Relaxed surfaces of GeSiBe2N4 (Pmn21)

Miller indices refer to the conventional cell with roughly a = 5.8 Å, b = 5.0 Å, c = 4.7 Å. A slab's termination, or an adsorbate's site, needn't be the most stable one. Unless it was free, the lattice is the bulk crystal's, which may come from another functional.

A (010) slab (12 Be, 6 Ge, 24 N and 6 Si atoms), relaxed in r2SCAN:
48
Lattice="4.7526 0 0 0 5.8412 0 0 0 27.388" pbc="T T F"
N 3.052 1.403 7.016
N 3.052 4.438 7.016
Be 4.64 1.446 7.24
Be 4.64 4.395 7.24
N 0.635 0 7.734
Si 2.406 0 7.737
N 0.524 2.921 7.841
Ge 2.405 2.921 7.759
N 2.875 0 9.475
Ge 4.735 0 9.539
N 2.997 2.921 9.569
Si 4.738 2.921 9.56
Be 2.389 1.463 10.337
Be 2.389 4.379 10.337
N 0.614 1.52 10.368
N 0.614 4.321 10.368
N 2.99 1.402 11.987
Be 0.003 1.461 12.016
Be 0.003 4.38 12.016
N 2.99 4.439 11.987
N 0.627 0 12.79
Si 2.377 0 12.81
Ge 2.379 2.921 12.843
N 0.513 2.921 12.895
Ge 0.003 0 14.545
N 2.89 0 14.493
Si 0.001 2.921 14.578
N 3.003 2.921 14.598
N 0.613 1.518 15.401
Be 2.379 1.46 15.372
N 0.613 4.323 15.401
Be 2.379 4.382 15.372
N 2.991 1.401 17.02
N 2.991 4.441 17.02
Be 0.012 1.458 17.051
Be 0.012 4.383 17.051
N 0.621 0 17.819
Si 2.361 0 17.828
Ge 2.359 2.921 17.849
N 0.499 2.921 17.913
N 2.9 0 19.547
Ge 0.029 0 19.629
Si 0.03 2.921 19.651
N 3.011 2.921 19.654
Be 2.264 1.474 20.148
Be 2.264 4.367 20.148
N 0.676 1.517 20.372
N 0.676 4.324 20.372
